Relaxed structures from a DFT study of Cd on Ga's site at the inversion domain boundary of the type IDB* on (10-10) in GaN (P63mc)

They can include metastable forms and reference structures, such as a clean host or a free molecule. Learned potentials proposed many of the starting structures, and made any amorphous part.

A guest at one site (CdGa143N144, charge -1), relaxed in r2SCAN:
288
Lattice="9.551 0 0 0 10.3685 0 0 0 33.1744" pbc="T T T"
N 6.367 3.199 0.832
N 0.001 3.198 0.853
N 3.183 3.198 0.853
Ga -0.001 5.151 0.87
Ga 3.185 5.151 0.87
Ga 6.367 5.151 0.863
N 0 8.383 0.862
N 3.184 8.383 0.862
N 6.367 8.382 0.857
Ga 0.001 10.336 0.876
Ga 3.183 10.336 0.876
Ga 6.367 10.333 0.872
N 1.592 0.608 1.784
N 4.776 0.604 1.78
N 7.958 0.604 1.78
Ga 1.592 2.562 1.787
Ga 4.784 2.558 1.766
Ga 7.951 2.558 1.766
N 1.592 5.792 1.773
N 4.779 5.793 1.772
N 7.956 5.793 1.772
Ga 1.592 7.745 1.791
Ga 4.778 7.745 1.788
Ga 7.957 7.745 1.788
N 1.592 3.199 3.612
N 4.795 3.199 3.575
N 7.94 3.199 3.575
Ga 4.777 5.148 3.622
Ga 7.957 5.148 3.622
Ga 1.592 5.153 3.626
N 1.592 8.395 3.616
N 4.782 8.39 3.614
N 7.953 8.39 3.614
Ga 1.592 10.349 3.643
Ga 4.775 10.345 3.638
Ga 7.96 10.345 3.638
N 6.367 0.613 4.546
Ga 3.207 2.564 4.52
Ga 6.367 2.569 4.538
Ga 9.527 2.564 4.52
N 3.186 5.809 4.511
N 6.367 5.789 4.541
N 9.549 5.809 4.511
Ga 3.187 7.747 4.529
Ga 6.367 7.74 4.542
Ga 9.548 7.747 4.529
N -0.001 0.607 4.554
N 3.184 0.607 4.554
N 3.368 3.287 6.258
N 9.367 3.287 6.258
N 6.367 3.201 6.38
Ga 6.367 5.137 6.398
Ga 3.209 5.176 6.369
Ga 9.526 5.176 6.369
N 3.202 8.367 6.364
N 6.367 8.4 6.376
N 9.533 8.367 6.364
Ga 0.007 10.321 6.42
Ga 3.177 10.321 6.42
Ga 6.367 10.344 6.401
N 4.776 0.59 7.288
N 7.958 0.59 7.288
Ga 4.786 2.578 7.265
Ga 7.949 2.578 7.265
Cd 1.592 2.669 7.288
N 1.592 5.783 7.255
N 4.79 5.796 7.282
N 7.944 5.796 7.282
Ga 1.592 7.791 7.271
Ga 4.783 7.76 7.27
Ga 7.951 7.76 7.27
N 1.592 0.361 7.364
Ga 4.769 0.655 9.231
Ga 7.965 0.655 9.231
N 4.773 2.634 9.231
N 7.962 2.634 9.231
Ga 1.592 5.82 9.206
Ga 4.776 5.835 9.222
Ga 7.959 5.835 9.222
N 1.592 7.799 9.228
N 4.778 7.819 9.225
N 7.957 7.819 9.225
Ga 1.592 0.634 9.256
N 1.592 2.559 9.46
N 3.2 0.005 10.147
N 6.367 0.026 10.125
N 9.535 0.005 10.147
Ga 6.367 3.258 10.104
N 3.186 5.201 10.12
N 6.367 5.205 10.121
N 9.548 5.201 10.12
Ga 0 8.44 10.102
Ga 3.184 8.44 10.102
Ga 6.367 8.452 10.1
Ga 3.192 3.248 10.151
Ga 9.543 3.248 10.151
Ga 3.189 0.674 11.966
Ga 6.367 0.673 11.96
Ga 9.546 0.674 11.966
N 3.207 2.62 12.014
N 6.367 2.624 11.967
N 9.528 2.62 12.014
Ga 0.001 5.853 11.953
Ga 3.183 5.853 11.953
Ga 6.367 5.858 11.954
N 0 7.802 11.961
N 3.184 7.802 11.961
N 6.367 7.808 11.957
N 1.592 0.029 12.883
N 4.781 0.027 12.889
N 7.954 0.027 12.889
Ga 1.592 3.253 12.877
Ga 4.788 3.262 12.892
Ga 7.947 3.262 12.892
N 1.592 5.21 12.877
N 4.779 5.218 12.88
N 7.956 5.218 12.88
Ga 1.592 8.444 12.865
Ga 4.776 8.444 12.866
Ga 7.959 8.444 12.866
Ga 1.592 0.672 14.711
Ga 4.778 0.671 14.714
Ga 7.957 0.671 14.714
N 1.592 2.624 14.731
N 4.783 2.624 14.738
N 7.952 2.624 14.738
Ga 1.592 5.854 14.705
Ga 4.776 5.858 14.709
Ga 7.959 5.858 14.709
N 1.592 7.808 14.716
N 4.776 7.809 14.717
N 7.959 7.809 14.717
N 0 0.033 15.637
N 3.184 0.033 15.637
N 6.367 0.032 15.643
Ga 0 3.263 15.632
Ga 3.184 3.263 15.632
Ga 6.367 3.266 15.645
N 0 5.217 15.634
N 3.184 5.217 15.634
N 6.367 5.219 15.638
Ga 0 8.448 15.624
Ga 3.184 8.448 15.624
Ga 6.367 8.449 15.627
Ga 0 0.674 17.466
Ga 3.184 0.674 17.466
Ga 6.367 0.673 17.47
N 0 2.627 17.478
N 3.184 2.627 17.478
N 6.367 2.626 17.486
Ga 0 5.858 17.464
Ga 3.184 5.858 17.464
Ga 6.367 5.859 17.467
N 0 7.811 17.471
N 3.184 7.811 17.471
N 6.367 7.812 17.473
N 1.592 0.035 18.39
N 4.775 0.035 18.391
N 7.96 0.035 18.391
Ga 1.592 3.267 18.384
Ga 4.774 3.267 18.388
Ga 7.961 3.267 18.388
N 1.592 5.22 18.388
N 4.775 5.22 18.389
N 7.96 5.22 18.389
Ga 1.592 8.451 18.381
Ga 4.775 8.451 18.382
Ga 7.96 8.451 18.382
Ga 1.592 0.674 20.224
Ga 4.775 0.674 20.225
Ga 7.96 0.674 20.225
N 1.592 2.628 20.227
N 4.775 2.628 20.23
N 7.96 2.628 20.23
Ga 1.592 5.858 20.222
Ga 4.775 5.858 20.223
Ga 7.96 5.858 20.223
N 1.592 7.812 20.224
N 4.775 7.812 20.225
N 7.959 7.812 20.225
N 0 0.037 21.143
N 3.183 0.037 21.143
N 6.367 0.037 21.143
Ga 0.001 3.272 21.133
Ga 3.183 3.272 21.133
Ga 6.367 3.272 21.133
N 0 5.222 21.142
N 3.183 5.221 21.142
N 6.367 5.222 21.142
Ga 0 8.456 21.131
Ga 3.184 8.456 21.131
Ga 6.367 8.456 21.131
Ga 0 0.675 22.987
Ga 3.184 0.675 22.987
Ga 6.367 0.675 22.987
N 0 2.619 22.975
N 3.184 2.619 22.975
N 6.367 2.619 22.975
Ga 0 5.859 22.986
Ga 3.184 5.859 22.986
Ga 6.367 5.859 22.986
N 0 7.804 22.973
N 3.184 7.804 22.973
N 6.367 7.804 22.973
N 1.592 0.046 23.867
N 4.776 0.046 23.867
N 7.959 0.046 23.867
Ga 1.592 3.25 23.858
Ga 4.776 3.249 23.858
Ga 7.959 3.249 23.858
N 1.592 5.231 23.866
N 4.776 5.231 23.866
N 7.959 5.231 23.866
Ga 1.592 8.434 23.859
Ga 4.776 8.434 23.859
Ga 7.959 8.434 23.859
N 1.592 3.182 25.801
N 4.776 3.182 25.802
N 7.959 3.182 25.802
Ga 1.592 5.164 25.812
Ga 4.776 5.164 25.812
Ga 7.959 5.164 25.812
N 1.592 8.366 25.803
N 4.776 8.366 25.803
N 7.959 8.366 25.803
Ga 1.592 10.347 25.813
Ga 4.776 10.347 25.813
Ga 7.959 10.347 25.813
N 0 0.609 26.696
N 3.184 0.609 26.696
N 6.367 0.609 26.696
Ga 0 2.554 26.683
Ga 3.183 2.554 26.683
Ga 6.367 2.554 26.683
N 0 5.794 26.695
N 3.184 5.794 26.695
N 6.367 5.794 26.695
Ga 0 7.738 26.685
Ga 3.184 7.738 26.685
Ga 6.367 7.738 26.685
N 0.001 3.192 28.524
N 3.183 3.192 28.524
N 6.367 3.192 28.525
Ga 0 5.142 28.539
Ga 3.183 5.142 28.539
Ga 6.367 5.142 28.539
N 0 8.376 28.527
N 3.183 8.376 28.527
N 6.367 8.376 28.527
Ga 0 10.326 28.54
Ga 3.183 10.326 28.54
Ga 6.367 10.326 28.541
N 1.592 0.601 29.445
N 4.775 0.601 29.444
N 7.96 0.601 29.444
Ga 1.592 2.556 29.446
Ga 4.774 2.556 29.443
Ga 7.961 2.556 29.443
N 1.592 5.786 29.443
N 4.775 5.786 29.442
N 7.96 5.786 29.442
Ga 1.592 7.74 29.45
Ga 4.775 7.74 29.448
Ga 7.96 7.74 29.448
N 1.592 3.195 31.276
N 4.773 3.195 31.272
N 7.962 3.195 31.272
Ga 1.592 5.148 31.289
Ga 4.775 5.147 31.287
Ga 7.96 5.147 31.287
N 1.592 8.379 31.282
N 4.775 8.379 31.28
N 7.96 8.379 31.28
Ga 1.592 10.332 31.292
Ga 4.775 10.331 31.291
Ga 7.96 10.331 31.291
N 0 0.603 32.2
N 3.184 0.603 32.2
N 6.367 0.602 32.197
Ga 0.001 2.557 32.202
Ga 3.183 2.557 32.202
Ga 6.367 2.556 32.19
N 0 5.788 32.196
N 3.184 5.788 32.196
N 6.367 5.789 32.191
Ga 0 7.741 32.208
Ga 3.184 7.741 32.208
Ga 6.367 7.741 32.204

A guest at one site (CdGa143N144, charge -1), relaxed in r2SCAN:
288
Lattice="9.551 0 0 0 10.3685 0 0 0 33.1744" pbc="T T T"
N 0 3.185 0.864
N 3.187 3.188 0.856
N 6.364 3.188 0.856
Ga 0 5.138 0.875
Ga 3.185 5.139 0.871
Ga 6.366 5.139 0.871
N 0 8.373 0.859
N 3.188 8.368 0.856
N 6.363 8.368 0.856
Ga 0 10.329 0.865
Ga 3.194 10.322 0.851
Ga 6.357 10.322 0.851
N 1.613 0.592 1.735
N 7.938 0.592 1.735
N 4.776 0.593 1.774
Ga 1.596 2.541 1.787
Ga 4.776 2.547 1.788
Ga 7.955 2.541 1.786
N 1.595 5.781 1.776
N 4.776 5.777 1.785
N 7.957 5.781 1.776
Ga 1.594 7.734 1.784
Ga 4.776 7.73 1.789
Ga 7.958 7.734 1.784
N 1.611 3.197 3.609
N 4.776 3.185 3.619
N 7.941 3.197 3.609
Ga 1.601 5.137 3.625
Ga 4.776 5.139 3.636
Ga 7.95 5.137 3.625
N 1.592 8.368 3.612
N 4.776 8.372 3.619
N 7.959 8.368 3.612
Ga 1.594 10.332 3.595
Ga 4.776 10.328 3.629
Ga 7.958 10.332 3.595
N 0 0.669 4.319
N 3.182 0.587 4.539
N 6.369 0.587 4.539
Ga 3.183 2.538 4.542
Ga 6.368 2.538 4.542
Ga 0 2.558 4.514
N 0 5.739 4.525
N 3.186 5.784 4.546
N 6.365 5.784 4.546
Ga 0 7.694 4.527
Ga 3.18 7.734 4.538
Ga 6.371 7.734 4.538
N 0 3.183 6.378
N 3.199 3.205 6.371
N 6.352 3.205 6.371
Ga 0 5.137 6.4
Ga 3.194 5.135 6.399
Ga 6.357 5.135 6.399
N 0 8.143 6.371
N 3.181 8.371 6.378
N 6.369 8.371 6.378
Cd 0 10.314 6.394
Ga 3.194 10.324 6.407
Ga 6.357 10.324 6.407
N 4.775 0.574 7.285
Ga 4.775 2.547 7.263
Ga 1.609 2.578 7.286
Ga 7.941 2.578 7.286
N 1.608 5.719 7.304
N 7.943 5.719 7.304
N 4.775 5.778 7.288
Ga 1.597 7.707 7.265
Ga 7.953 7.707 7.265
Ga 4.775 7.756 7.266
N 1.766 0.661 7.385
N 7.785 0.661 7.385
Ga 4.775 0.651 9.226
N 4.775 2.638 9.223
Ga 1.596 5.83 9.238
Ga 7.955 5.83 9.238
Ga 4.775 5.851 9.23
N 1.596 7.816 9.222
N 4.775 7.833 9.222
N 7.955 7.816 9.222
Ga 1.618 0.687 9.262
Ga 7.933 0.687 9.262
N 1.585 2.679 9.256
N 7.965 2.68 9.256
N 0 0.042 10.129
Ga 0 3.289 10.123
Ga 3.19 3.275 10.108
Ga 6.361 3.275 10.108
N 0 5.232 10.141
N 3.193 5.221 10.136
N 6.358 5.221 10.136
Ga 0 8.464 10.082
Ga 3.181 8.46 10.1
Ga 6.369 8.46 10.1
N 3.199 0.031 10.162
N 6.352 0.031 10.162
Ga 0 0.687 11.96
Ga 3.192 0.688 11.976
Ga 6.359 0.688 11.976
N 0 2.638 11.977
N 3.188 2.639 11.97
N 6.363 2.639 11.97
Ga 0 5.883 11.964
Ga 3.186 5.874 11.963
Ga 6.365 5.874 11.963
N 0 7.831 11.953
N 3.185 7.822 11.961
N 6.366 7.822 11.961
N 1.592 0.047 12.887
N 4.775 0.043 12.904
N 7.959 0.047 12.887
Ga 1.593 3.276 12.872
Ga 4.775 3.277 12.876
Ga 7.958 3.276 12.872
N 1.592 5.231 12.882
N 4.775 5.23 12.887
N 7.959 5.231 12.882
Ga 1.591 8.463 12.864
Ga 4.775 8.46 12.869
Ga 7.959 8.463 12.864
Ga 1.591 0.686 14.714
Ga 4.775 0.686 14.724
Ga 7.96 0.686 14.714
N 1.593 2.639 14.722
N 4.776 2.639 14.726
N 7.958 2.639 14.722
Ga 1.592 5.871 14.71
Ga 4.776 5.87 14.714
Ga 7.959 5.871 14.71
N 1.592 7.823 14.715
N 4.776 7.822 14.719
N 7.959 7.823 14.715
N 0 0.046 15.638
N 3.181 0.046 15.641
N 6.37 0.046 15.641
Ga 0 3.277 15.628
Ga 3.183 3.278 15.631
Ga 6.368 3.278 15.631
N 0 5.231 15.635
N 3.183 5.231 15.637
N 6.368 5.231 15.637
Ga 0 8.462 15.625
Ga 3.183 8.461 15.626
Ga 6.368 8.461 15.626
Ga 0 0.684 17.468
Ga 3.183 0.684 17.47
Ga 6.368 0.684 17.47
N 0 2.637 17.473
N 3.184 2.637 17.475
N 6.368 2.637 17.475
Ga 0 5.868 17.466
Ga 3.183 5.868 17.467
Ga 6.368 5.868 17.467
N 0 7.821 17.47
N 3.183 7.821 17.471
N 6.368 7.821 17.471
N 1.591 0.044 18.391
N 4.776 0.044 18.39
N 7.96 0.044 18.391
Ga 1.591 3.276 18.384
Ga 4.776 3.276 18.384
Ga 7.96 3.276 18.384
N 1.591 5.229 18.389
N 4.776 5.229 18.389
N 7.96 5.229 18.389
Ga 1.591 8.46 18.382
Ga 4.776 8.46 18.382
Ga 7.96 8.46 18.382
Ga 1.592 0.68 20.225
Ga 4.776 0.68 20.225
Ga 7.96 0.68 20.225
N 1.592 2.634 20.225
N 4.776 2.634 20.226
N 7.959 2.634 20.225
Ga 1.592 5.864 20.224
Ga 4.776 5.864 20.224
Ga 7.959 5.864 20.224
N 1.592 7.818 20.224
N 4.776 7.818 20.224
N 7.959 7.818 20.224
N 0 0.042 21.142
N 3.184 0.042 21.142
N 6.368 0.042 21.142
Ga 0 3.277 21.132
Ga 3.184 3.277 21.132
Ga 6.368 3.277 21.132
N 0 5.226 21.142
N 3.184 5.226 21.141
N 6.368 5.226 21.141
Ga 0 8.461 21.131
Ga 3.184 8.461 21.131
Ga 6.368 8.461 21.131
Ga 0 0.677 22.987
Ga 3.184 0.677 22.987
Ga 6.368 0.677 22.987
N 0 2.621 22.972
N 3.184 2.621 22.972
N 6.368 2.621 22.972
Ga 0 5.861 22.987
Ga 3.184 5.861 22.987
Ga 6.368 5.861 22.987
N 0 7.805 22.971
N 3.184 7.805 22.971
N 6.368 7.805 22.971
N 1.592 0.047 23.865
N 4.776 0.047 23.865
N 7.959 0.047 23.865
Ga 1.592 3.25 23.858
Ga 4.776 3.25 23.858
Ga 7.959 3.25 23.858
N 1.592 5.232 23.867
N 4.776 5.232 23.867
N 7.959 5.232 23.867
Ga 1.592 8.434 23.857
Ga 4.776 8.434 23.857
Ga 7.959 8.434 23.857
N 1.592 3.18 25.801
N 4.776 3.18 25.801
N 7.96 3.18 25.801
Ga 1.592 5.161 25.814
Ga 4.776 5.161 25.814
Ga 7.96 5.161 25.814
N 1.592 8.364 25.8
N 4.776 8.364 25.8
N 7.96 8.364 25.8
Ga 1.591 10.346 25.811
Ga 4.776 10.346 25.812
Ga 7.96 10.346 25.811
N 0 0.607 26.694
N 3.183 0.607 26.692
N 6.368 0.607 26.692
Ga 0 2.551 26.685
Ga 3.183 2.551 26.684
Ga 6.368 2.551 26.684
N 0 5.791 26.696
N 3.184 5.791 26.696
N 6.368 5.791 26.696
Ga 0 7.735 26.684
Ga 3.183 7.735 26.683
Ga 6.368 7.735 26.683
N 0 3.187 28.526
N 3.183 3.187 28.525
N 6.368 3.187 28.525
Ga 0 5.137 28.541
Ga 3.183 5.136 28.54
Ga 6.368 5.136 28.54
N 0 8.371 28.526
N 3.183 8.371 28.525
N 6.368 8.371 28.525
Ga 0 10.321 28.538
Ga 3.183 10.321 28.535
Ga 6.369 10.321 28.535
N 1.592 0.595 29.439
N 4.776 0.596 29.432
N 7.959 0.595 29.439
Ga 1.592 2.549 29.449
Ga 4.776 2.55 29.445
Ga 7.96 2.549 29.449
N 1.592 5.78 29.445
N 4.776 5.779 29.442
N 7.959 5.78 29.445
Ga 1.592 7.734 29.448
Ga 4.776 7.733 29.445
Ga 7.959 7.734 29.448
N 1.592 3.186 31.28
N 4.776 3.187 31.276
N 7.96 3.186 31.28
Ga 1.592 5.139 31.292
Ga 4.776 5.138 31.288
Ga 7.96 5.138 31.292
N 1.592 8.37 31.279
N 4.776 8.369 31.275
N 7.959 8.37 31.279
Ga 1.592 10.324 31.286
Ga 4.776 10.322 31.274
Ga 7.959 10.324 31.286
N 0 0.595 32.188
N 3.19 0.594 32.18
N 6.361 0.594 32.18
Ga 0 2.547 32.208
Ga 3.186 2.547 32.204
Ga 6.366 2.547 32.204
N 0 5.778 32.2
N 3.185 5.778 32.197
N 6.366 5.778 32.197
Ga 0 7.732 32.207
Ga 3.185 7.73 32.203
Ga 6.366 7.73 32.203

A guest at one site (CdGa143N144, charge -1), relaxed in r2SCAN:
288
Lattice="9.551 0 0 0 10.3685 0 0 0 33.1744" pbc="T T T"
N 3.201 3.198 0.822
N 6.349 3.198 0.822
N 0 3.196 0.856
Ga 0 5.148 0.872
Ga 3.184 5.146 0.869
Ga 6.366 5.146 0.869
N 0 8.392 0.862
N 3.189 8.387 0.859
N 6.361 8.387 0.859
Ga 0 10.346 0.88
Ga 3.185 10.342 0.873
Ga 6.365 10.342 0.873
N 1.596 0.606 1.786
N 4.775 0.613 1.786
N 7.954 0.606 1.786
Ga 1.613 2.569 1.774
Ga 4.775 2.571 1.787
Ga 7.937 2.569 1.774
N 1.592 5.804 1.763
N 4.775 5.79 1.787
N 7.958 5.804 1.763
Ga 1.594 7.743 1.779
Ga 4.775 7.743 1.792
Ga 7.956 7.743 1.779
N 1.76 3.279 3.518
N 7.79 3.279 3.519
N 4.775 3.196 3.626
Ga 4.775 5.142 3.637
Ga 1.61 5.171 3.62
Ga 7.94 5.171 3.62
N 1.609 8.348 3.616
N 7.941 8.348 3.616
N 4.775 8.393 3.624
Ga 1.594 10.306 3.632
Ga 4.775 10.347 3.635
Ga 7.956 10.306 3.632
Ga 3.188 2.563 4.529
Ga 6.362 2.563 4.529
Ga -0.001 7.747 4.543
Ga 3.192 7.739 4.545
Ga 6.358 7.739 4.545
N 0 0.376 4.557
N 3.181 0.605 4.551
N 6.369 0.605 4.551
Cd 0 2.554 4.57
N -0.001 5.784 4.552
N 3.197 5.804 4.56
N 6.353 5.804 4.56
N 3.18 3.202 6.394
N 6.37 3.202 6.394
Ga 3.183 5.148 6.395
Ga 6.367 5.147 6.395
Ga -0.001 5.173 6.425
N -0.001 8.356 6.412
N 3.187 8.401 6.39
N 6.363 8.401 6.39
Ga -0.001 10.304 6.409
Ga 3.178 10.346 6.397
Ga 6.371 10.346 6.397
N -0.001 3.293 6.639
N 1.589 0.591 7.299
N 4.775 0.597 7.288
N 7.96 0.591 7.299
Ga 1.596 2.584 7.316
Ga 4.775 2.578 7.272
Ga 7.954 2.584 7.316
N 1.612 5.799 7.291
N 4.775 5.777 7.287
N 7.938 5.798 7.291
Ga 1.602 7.76 7.279
Ga 4.775 7.759 7.27
Ga 7.948 7.76 7.279
Ga 1.594 0.645 9.237
Ga 7.955 0.645 9.237
Ga 4.775 0.655 9.227
N 4.775 2.635 9.234
Ga 1.595 5.836 9.225
Ga 4.775 5.835 9.224
Ga 7.955 5.836 9.225
N 1.594 7.82 9.238
N 4.775 7.816 9.228
N 7.956 7.82 9.238
N 1.609 2.615 9.276
N 7.941 2.615 9.276
N -0.001 0.018 10.131
N 3.19 0.018 10.131
N 6.36 0.018 10.131
Ga -0.001 3.256 10.1
Ga 3.19 3.26 10.121
Ga 6.359 3.26 10.121
N -0.001 5.204 10.119
N 3.186 5.207 10.128
N 6.364 5.207 10.128
Ga -0.001 8.445 10.105
Ga 3.186 8.445 10.106
Ga 6.363 8.445 10.106
Ga -0.001 0.677 11.958
Ga 3.185 0.675 11.96
Ga 6.365 0.675 11.96
N -0.001 2.626 11.967
N 3.189 2.624 11.976
N 6.361 2.624 11.976
Ga -0.001 5.856 11.952
Ga 3.184 5.859 11.958
Ga 6.366 5.859 11.958
N -0.001 7.806 11.961
N 3.185 7.808 11.963
N 6.365 7.808 11.963
N 1.592 0.032 12.878
N 4.775 0.031 12.882
N 7.958 0.032 12.878
Ga 1.591 3.261 12.87
Ga 4.775 3.263 12.882
Ga 7.959 3.261 12.87
N 1.591 5.216 12.876
N 4.775 5.218 12.881
N 7.959 5.216 12.876
Ga 1.591 8.446 12.866
Ga 4.775 8.447 12.87
Ga 7.959 8.446 12.866
Ga 1.591 0.674 14.708
Ga 4.775 0.674 14.711
Ga 7.959 0.674 14.708
N 1.591 2.626 14.718
N 4.775 2.626 14.726
N 7.959 2.626 14.718
Ga 1.591 5.858 14.706
Ga 4.775 5.859 14.71
Ga 7.959 5.858 14.706
N 1.591 7.811 14.714
N 4.775 7.811 14.717
N 7.959 7.811 14.714
N -0.001 0.034 15.631
N 3.182 0.034 15.633
N 6.368 0.034 15.633
Ga -0.001 3.265 15.626
Ga 3.182 3.266 15.629
Ga 6.368 3.266 15.629
N -0.001 5.219 15.63
N 3.182 5.219 15.631
N 6.368 5.219 15.631
Ga -0.001 8.45 15.624
Ga 3.183 8.45 15.626
Ga 6.367 8.45 15.626
Ga 0 0.674 17.464
Ga 3.183 0.674 17.465
Ga 6.367 0.674 17.465
N 0 2.628 17.469
N 3.183 2.627 17.471
N 6.367 2.627 17.471
Ga 0 5.859 17.463
Ga 3.183 5.859 17.464
Ga 6.367 5.859 17.464
N 0 7.812 17.467
N 3.183 7.812 17.468
N 6.367 7.812 17.468
N 1.591 0.036 18.385
N 4.775 0.036 18.385
N 7.959 0.036 18.385
Ga 1.591 3.267 18.381
Ga 4.775 3.267 18.381
Ga 7.959 3.267 18.381
N 1.591 5.22 18.384
N 4.775 5.22 18.384
N 7.959 5.22 18.384
Ga 1.591 8.452 18.38
Ga 4.775 8.452 18.38
Ga 7.959 8.452 18.38
Ga 1.591 0.673 20.221
Ga 4.775 0.673 20.222
Ga 7.959 0.673 20.221
N 1.591 2.627 20.221
N 4.775 2.627 20.221
N 7.959 2.627 20.221
Ga 1.591 5.858 20.221
Ga 4.775 5.858 20.221
Ga 7.959 5.858 20.221
N 1.591 7.812 20.22
N 4.775 7.812 20.22
N 7.959 7.812 20.22
N 0 0.036 21.137
N 3.183 0.036 21.137
N 6.367 0.036 21.137
Ga 0 3.271 21.129
Ga 3.183 3.271 21.129
Ga 6.367 3.271 21.129
N 0 5.221 21.136
N 3.183 5.221 21.136
N 6.367 5.221 21.136
Ga 0 8.455 21.13
Ga 3.183 8.455 21.13
Ga 6.367 8.455 21.13
Ga 0 0.673 22.985
Ga 3.183 0.673 22.985
Ga 6.367 0.673 22.985
N 0 2.618 22.967
N 3.183 2.618 22.968
N 6.367 2.618 22.968
Ga 0 5.858 22.984
Ga 3.183 5.858 22.984
Ga 6.367 5.858 22.984
N 0 7.802 22.968
N 3.183 7.802 22.968
N 6.367 7.802 22.968
N 1.591 0.044 23.862
N 4.775 0.044 23.862
N 7.959 0.044 23.862
Ga 1.591 3.248 23.855
Ga 4.775 3.248 23.855
Ga 7.959 3.248 23.855
N 1.591 5.229 23.861
N 4.775 5.229 23.861
N 7.959 5.229 23.861
Ga 1.591 8.432 23.857
Ga 4.775 8.432 23.857
Ga 7.959 8.432 23.857
N 1.59 3.18 25.795
N 4.775 3.18 25.795
N 7.96 3.18 25.795
Ga 1.591 5.161 25.81
Ga 4.775 5.161 25.81
Ga 7.959 5.161 25.81
N 1.591 8.364 25.798
N 4.775 8.364 25.798
N 7.959 8.364 25.798
Ga 1.591 10.345 25.811
Ga 4.775 10.345 25.812
Ga 7.959 10.345 25.811
N 0 0.608 26.692
N 3.183 0.608 26.691
N 6.367 0.608 26.691
Ga 0 2.552 26.681
Ga 3.182 2.552 26.679
Ga 6.368 2.552 26.679
N 0 5.792 26.691
N 3.183 5.793 26.69
N 6.367 5.793 26.69
Ga 0 7.737 26.685
Ga 3.183 7.737 26.684
Ga 6.367 7.737 26.684
N 0 3.192 28.519
N 3.181 3.192 28.515
N 6.37 3.192 28.515
Ga 0 5.142 28.539
Ga 3.183 5.141 28.537
Ga 6.368 5.141 28.537
N 0 8.376 28.524
N 3.182 8.376 28.523
N 6.368 8.376 28.523
Ga 0 10.325 28.54
Ga 3.182 10.325 28.539
Ga 6.368 10.325 28.539
N 1.591 0.601 29.442
N 4.775 0.6 29.437
N 7.959 0.601 29.442
Ga 1.59 2.556 29.444
Ga 4.775 2.555 29.432
Ga 7.96 2.556 29.444
N 1.592 5.786 29.44
N 4.775 5.787 29.436
N 7.958 5.786 29.44
Ga 1.591 7.74 29.45
Ga 4.775 7.74 29.446
Ga 7.959 7.74 29.45
N 1.591 3.196 31.271
N 4.775 3.197 31.252
N 7.96 3.196 31.271
Ga 1.592 5.148 31.29
Ga 4.775 5.148 31.285
Ga 7.958 5.148 31.29
N 1.591 8.38 31.28
N 4.775 8.379 31.275
N 7.959 8.38 31.28
Ga 1.591 10.333 31.292
Ga 4.775 10.33 31.287
Ga 7.96 10.333 31.292
N 0 0.606 32.199
N 3.185 0.603 32.193
N 6.365 0.603 32.193
Ga 0 2.56 32.206
Ga 3.191 2.558 32.186
Ga 6.359 2.558 32.186
N 0 5.789 32.194
N 3.186 5.791 32.193
N 6.364 5.791 32.193
Ga 0 7.743 32.211
Ga 3.185 7.743 32.207
Ga 6.365 7.743 32.207
